Relaxed point defects in K2SnPbCl4Br2 (P21/m)

Each is one defect in a periodic cell, named by the atoms that it adds and removes. Nearby atoms may have rearranged, and its site needn't be the most stable one. Unless it was free, the lattice is the bulk crystal's, which may come from another functional.

S in place of one Cl atom (Br16Cl31K16Pb8SSn8, charge -1), loosely relaxed in r2SCAN+rVV10:
80
Lattice="8.0287 -8.6807 -0.0162 8.0287 8.6807 -0.0162 0.0533 0 16.6336" pbc="T T T"
Pb 5.989 -3.254 0.792
Pb 5.982 1.085 0.794
Pb 14.015 1.086 0.793
Pb 5.99 5.425 0.794
Cl 9.071 -3.251 0.934
Cl 9.076 1.085 0.925
Cl 9.071 5.421 0.932
Cl 1.032 1.084 0.96
Br 4.069 -1.088 1.69
Br 12.098 -1.087 1.677
Br 4.068 3.258 1.691
Br 12.097 3.258 1.677
K 9.051 -5.43 3.401
K 1.022 -1.081 3.417
K 9.059 -1.08 3.374
K 9.055 3.248 3.372
Cl 6.73 -3.262 3.492
Cl 6.735 1.083 3.495
Cl 14.747 1.085 3.502
Cl 6.73 5.432 3.493
Cl 10.745 -3.248 4.797
Cl 2.799 1.087 4.796
Cl 10.765 1.085 4.808
Cl 10.741 5.416 4.794
K 5.079 -1.106 5.001
K 13.092 -1.095 5.041
K 5.082 3.279 5.005
K 5.062 -5.414 5.054
Br 8.126 -5.343 6.621
Br 8.126 -1.079 6.603
Br 8.128 3.242 6.602
Br 8.131 7.518 6.62
Cl 5.049 -3.233 7.379
Cl 13.106 1.089 7.37
Cl 5.06 5.404 7.381
Sn 9.928 -3.242 7.457
Sn 2.441 1.085 7.534
S 5.067 1.082 7.526
Sn 10.068 1.084 7.516
Sn 9.931 5.413 7.457
Sn 5.938 -0.949 9.029
Sn 5.935 3.114 9.029
Sn 6.213 -5.396 9.109
Sn 14.24 -1.12 9.091
Cl 10.996 -1.059 9.196
Cl 10.99 3.228 9.195
Cl 10.995 -5.385 9.26
Cl 2.963 -1.124 9.278
Br 7.942 -7.592 10.012
Br 8.027 -3.333 9.979
Br 7.956 1.079 9.955
Br 8.021 5.499 9.981
K 11.074 -3.247 11.573
K 2.965 1.084 11.625
K 11.08 1.085 11.55
K 11.069 5.415 11.572
Cl 13.402 -1.104 11.745
Cl 5.372 -5.405 11.76
Cl 5.303 -1.017 11.805
Cl 5.304 3.184 11.806
Cl 9.363 -5.407 13.104
Cl 1.33 -1.104 13.118
Cl 9.397 -1.076 13.079
Cl 9.396 3.244 13.081
K 7.039 -3.214 13.183
K 7.064 1.085 13.202
K 15.067 1.087 13.196
K 7.036 5.381 13.182
Br 4.013 -3.253 14.917
Br 12.043 -3.257 14.902
Br 4 1.084 14.931
Br 12.05 1.086 14.897
Cl 15.062 -1.087 15.645
Cl 7.034 -5.423 15.662
Cl 7.047 -1.082 15.653
Cl 7.045 3.252 15.655
Pb 10.117 -5.423 15.795
Pb 2.087 -1.088 15.81
Pb 10.127 -1.084 15.786
Pb 10.128 3.255 15.786

S in place of one Cl atom (Br16Cl31K16Pb8SSn8, charge +1), relaxed in r2SCAN+rVV10:
80
Lattice="8.0287 -8.6807 -0.0162 8.0287 8.6807 -0.0162 0.0533 0 16.6336" pbc="T T T"
Pb 5.999 -3.268 0.805
Pb 5.99 1.084 0.802
Pb 14.044 1.068 0.786
Pb 6.015 5.42 0.808
Cl 9.084 -3.281 0.914
Cl 1.068 1.082 0.94
Cl 9.09 1.092 0.906
Cl 9.1 5.407 0.93
Br 4.087 -1.094 1.717
Br 12.103 -1.093 1.673
Br 4.067 3.247 1.69
Br 12.108 3.243 1.682
K 9.049 -1.077 3.287
K 9.085 -5.476 3.38
K 1.128 -1.099 3.396
K 9.118 3.28 3.379
Cl 6.767 -3.24 3.531
Cl 6.768 1.085 3.517
Cl 14.805 1.055 3.501
Cl 6.785 5.436 3.52
Cl 10.732 -3.232 4.773
Cl 10.768 1.047 4.842
K 5.107 3.269 4.945
K 5.13 -5.427 4.96
K 5.089 -1.073 5.023
K 13.11 -1.093 4.955
Cl 2.824 1.079 4.996
Cl 10.834 5.404 5.025
Br 8.089 3.163 6.62
Br 8.081 7.626 6.569
Br 8.168 -5.349 6.661
Br 8.032 -1 6.726
Cl 13.034 -3.288 7.308
Sn 10.158 -3.282 7.383
Cl 13.111 1.202 7.378
Sn 10.182 1.17 7.457
Sn 2.004 0.953 7.61
Sn 9.687 5.453 7.562
Cl 5.107 -2.761 7.858
S 4.99 0.759 7.967
Sn 6.369 -0.938 8.976
Sn 6.063 -5.455 9.131
Sn 5.872 3.066 9.13
Cl 10.969 -5.321 9.222
Sn 14.071 -1.156 9.198
Cl 11.119 -1.045 9.217
Cl 11.053 3.28 9.175
Cl 2.429 -1.129 9.341
Br 7.946 -2.885 9.911
Br 7.822 -7.516 9.998
Br 8.016 0.968 10
Br 7.821 5.376 10.019
Cl 5.343 -1.084 11.272
K 11.085 -3.243 11.639
K 2.927 1.079 11.573
K 11.088 1.079 11.632
K 10.979 5.393 11.571
Cl 5.378 -5.399 11.729
Cl 13.414 -1.102 11.774
Cl 5.309 3.106 11.763
Cl 9.341 -5.382 13.032
Cl 1.328 -1.107 13.105
Cl 9.368 -1.09 13.069
Cl 9.346 3.198 13.051
K 7.032 -3.23 13.253
K 7.031 1.035 13.278
K 15.09 1.087 13.265
K 7.032 5.363 13.263
Br 12.061 -3.269 14.895
Br 4.035 -3.249 14.869
Br 4.019 1.058 14.873
Br 12.065 1.073 14.891
Cl 7.047 -5.43 15.663
Cl 7.044 -1.098 15.67
Cl 15.082 -1.102 15.665
Cl 7.052 3.243 15.672
Pb 10.122 -5.434 15.776
Pb 2.103 -1.1 15.817
Pb 10.142 -1.096 15.792
Pb 10.135 3.245 15.782

S in place of one Cl atom (Br16Cl31K16Pb8SSn8, atomic moments summing to 0.8 μB), loosely relaxed in r2SCAN+rVV10:
80
Lattice="8.0287 -8.6807 -0.0162 8.0287 8.6807 -0.0162 0.0533 0 16.6336" pbc="T T T"
Pb 5.99 -3.26 0.789
Pb 5.985 1.087 0.791
Pb 14.028 1.081 0.784
Pb 5.999 5.423 0.79
Cl 9.071 -3.26 0.907
Cl 1.048 1.084 0.941
Cl 9.075 1.087 0.905
Cl 9.082 5.419 0.919
Br 4.075 -1.088 1.688
Br 12.098 -1.09 1.664
Br 4.068 3.255 1.684
Br 12.103 3.258 1.673
K 9.064 -1.073 3.324
K 9.07 -5.455 3.38
K 1.093 -1.086 3.396
K 9.09 3.28 3.363
Cl 6.751 -3.246 3.496
Cl 6.753 1.095 3.499
Cl 14.778 1.079 3.498
Cl 6.758 5.436 3.498
Cl 10.745 -3.254 4.782
Cl 10.789 1.096 4.792
Cl 2.822 1.084 4.895
Cl 10.791 5.415 4.922
K 5.111 -5.391 5.02
K 5.098 -1.085 5.013
K 13.094 -1.092 4.969
K 5.096 3.271 4.987
Br 8.138 -5.325 6.626
Br 8.149 -1.044 6.615
Br 8.098 3.204 6.593
Br 8.091 7.56 6.57
Cl 13.048 -3.261 7.344
Cl 13.099 1.127 7.34
Sn 10.023 -3.269 7.398
Sn 10.18 1.126 7.456
Sn 9.772 5.446 7.519
Sn 2.237 0.98 7.608
Cl 5.07 -2.905 7.679
S 5.006 0.828 7.793
Sn 6.284 -0.96 8.956
Sn 6.158 -5.392 9.145
Sn 14.098 -1.142 9.126
Sn 5.923 3.09 9.085
Cl 10.958 -5.385 9.219
Cl 11.061 -1.031 9.212
Cl 11.026 3.244 9.169
Cl 2.564 -1.11 9.331
Br 7.858 -7.523 9.998
Br 7.997 -3.18 9.97
Br 8.008 1.088 9.979
Br 7.872 5.396 9.974
Cl 5.361 -1.074 11.42
K 11.011 5.39 11.533
K 11.063 -3.258 11.586
K 2.948 1.066 11.588
K 11.088 1.087 11.594
Cl 5.374 -5.399 11.744
Cl 13.394 -1.115 11.753
Cl 5.303 3.14 11.756
Cl 9.354 -5.412 13.061
Cl 1.331 -1.119 13.096
Cl 9.376 -1.083 13.05
Cl 9.364 3.219 13.057
K 7.039 -3.229 13.204
K 7.033 1.044 13.22
K 15.074 1.074 13.223
K 7.027 5.369 13.215
Br 12.043 -3.262 14.876
Br 4.024 -3.246 14.868
Br 4.011 1.067 14.877
Br 12.051 1.081 14.88
Cl 7.039 -5.427 15.649
Cl 7.037 -1.089 15.637
Cl 15.071 -1.092 15.641
Cl 7.042 3.246 15.649
Pb 10.116 -5.429 15.775
Pb 2.089 -1.091 15.803
Pb 10.128 -1.087 15.773
Pb 10.127 3.251 15.773

S in place of one Cl atom (Br16Cl31K16Pb8SSn8, charge +3), relaxed in r2SCAN+rVV10:
80
Lattice="8.0287 -8.6807 -0.0162 8.0287 8.6807 -0.0162 0.0533 0 16.6336" pbc="T T T"
Pb 6.036 -3.25 0.791
Pb 6.023 1.085 0.781
Pb 14.085 1.086 0.75
Pb 6.036 5.424 0.791
Cl 9.118 -3.26 0.875
Cl 1.099 1.086 0.883
Cl 9.12 1.086 0.865
Cl 9.118 5.433 0.876
Br 12.122 -1.084 1.635
Br 12.123 3.257 1.636
Br 4.092 -1.077 1.659
Br 4.092 3.249 1.658
K 9.132 -1.108 3.247
K 9.132 3.279 3.247
K 9.161 -5.428 3.279
K 1.134 -1.081 3.296
Cl 6.819 -3.234 3.531
Cl 6.833 1.084 3.5
Cl 14.868 1.085 3.479
Cl 6.819 5.404 3.531
K 5.085 -5.446 4.805
K 13.112 -1.063 4.786
K 5.094 -1.054 4.878
Cl 10.734 1.088 4.887
K 5.095 3.223 4.876
Cl 10.841 -3.262 4.994
Cl 10.841 5.43 4.994
Cl 2.783 1.085 5.09
Br 8.004 -5.359 6.467
Br 8.002 7.529 6.464
Br 7.955 -0.862 6.831
Br 7.955 3.021 6.83
Cl 13.162 1.083 7.366
Sn 9.796 -3.41 7.458
Sn 1.635 1.084 7.512
Sn 10.402 1.083 7.485
Sn 9.789 5.576 7.456
Cl 5.037 -2.503 7.878
Cl 5.043 4.67 7.874
S 5.055 1.082 8.256
Sn 6.394 -0.82 9.046
Sn 6.393 2.982 9.045
Cl 11.22 -1.131 9.143
Cl 11.213 3.296 9.136
Sn 5.969 -5.357 9.201
Sn 14.002 -1.154 9.187
Cl 10.31 -5.363 9.283
Cl 2.27 -1.156 9.302
Br 7.599 -7.591 9.961
Br 7.917 -2.762 9.952
Br 7.917 4.923 9.951
Br 8.138 1.08 10.106
Cl 5.367 -0.96 11.292
Cl 5.366 3.122 11.291
K 2.883 1.083 11.518
K 11.057 -3.257 11.632
K 11.054 5.426 11.631
Cl 5.426 -5.336 11.728
Cl 13.458 -1.173 11.715
K 11.186 1.085 11.727
Cl 9.337 -5.389 13.004
Cl 1.307 -1.118 13.021
Cl 9.369 -1.043 13.011
Cl 9.37 3.214 13.013
K 7.086 -7.593 13.325
K 7.075 -3.203 13.319
K 7.042 1.086 13.335
K 7.078 5.376 13.32
Br 12.094 -3.266 14.839
Br 4.046 1.087 14.797
Br 4.064 -3.242 14.854
Br 12.102 1.087 14.877
Cl 7.071 -5.411 15.661
Pb 10.153 -5.424 15.745
Cl 7.072 -1.082 15.66
Cl 7.071 3.255 15.661
Cl 7.071 7.585 15.661
Pb 2.123 -1.083 15.761
Pb 10.165 -1.085 15.763
Pb 10.165 3.257 15.765

S in place of one Cl atom (Br16Cl31K16Pb8SSn8, charge +2, atomic moments summing to 0.8 μB), loosely relaxed in r2SCAN+rVV10:
80
Lattice="8.0287 -8.6807 -0.0162 8.0287 8.6807 -0.0162 0.0533 0 16.6336" pbc="T T T"
Pb 6.034 -3.251 0.781
Pb 6.02 1.087 0.776
Pb 14.08 1.093 0.758
Pb 6.021 5.429 0.781
Cl 9.117 -3.249 0.889
Cl 1.095 1.087 0.909
Cl 9.115 1.079 0.878
Cl 9.106 5.442 0.888
Br 12.118 -1.078 1.643
Br 4.098 -1.079 1.679
Br 4.1 3.253 1.684
Br 12.126 3.264 1.655
K 9.172 -5.427 3.327
K 1.132 -1.075 3.345
K 9.128 -1.107 3.305
K 9.104 3.285 3.265
Cl 6.805 -3.251 3.511
Cl 6.815 1.092 3.503
Cl 14.855 1.094 3.48
Cl 6.788 5.405 3.519
K 13.123 -1.06 4.834
Cl 10.752 1.125 4.821
K 5.101 -5.432 4.887
K 5.116 -1.065 4.918
Cl 10.814 5.401 4.923
Cl 10.842 -3.245 4.983
K 5.088 3.215 4.954
Cl 2.805 1.079 5.06
Br 8.024 -5.362 6.519
Br 8.032 7.494 6.525
Br 8.108 -1.022 6.642
Br 7.978 3.108 6.762
Cl 13.113 1.021 7.32
Sn 10.297 1.05 7.427
Sn 9.791 -3.376 7.49
Sn 9.915 5.579 7.476
Sn 1.727 1.099 7.596
Cl 4.963 -2.59 7.756
Cl 5.058 4.719 7.89
S 5.034 1.156 8.173
Sn 6.403 2.991 9.025
Sn 13.966 -1.103 9.138
Sn 6.35 -0.852 9.06
Sn 5.972 -5.319 9.194
Cl 11.139 -1.089 9.179
Cl 11.151 3.256 9.158
Cl 10.398 -5.476 9.285
Cl 2.348 -1.115 9.336
Br 7.605 -7.582 9.946
Br 7.896 5.008 9.922
Br 7.915 -3.081 9.983
Br 8.205 1.234 10.086
Cl 5.353 3.18 11.296
Cl 5.344 -1.006 11.432
K 2.931 1.073 11.55
K 11.016 -3.276 11.566
K 11.057 5.434 11.607
Cl 5.403 -5.347 11.736
Cl 13.427 -1.154 11.704
K 11.159 1.111 11.679
Cl 9.354 -5.417 13.042
Cl 9.375 -1.041 13.004
Cl 9.381 3.253 13.046
Cl 1.308 -1.114 13.05
K 7.068 -7.596 13.284
K 7.07 -3.205 13.274
K 7.041 1.093 13.275
K 7.058 5.391 13.278
Br 12.084 -3.267 14.824
Br 4.048 1.092 14.82
Br 4.061 -3.235 14.863
Br 12.096 1.095 14.871
Cl 7.076 -1.077 15.644
Cl 15.097 -1.084 15.642
Cl 7.074 -5.413 15.659
Cl 7.069 3.259 15.655
Pb 10.155 -5.423 15.767
Pb 2.123 -1.079 15.781
Pb 10.156 -1.079 15.756
Pb 10.166 3.264 15.774
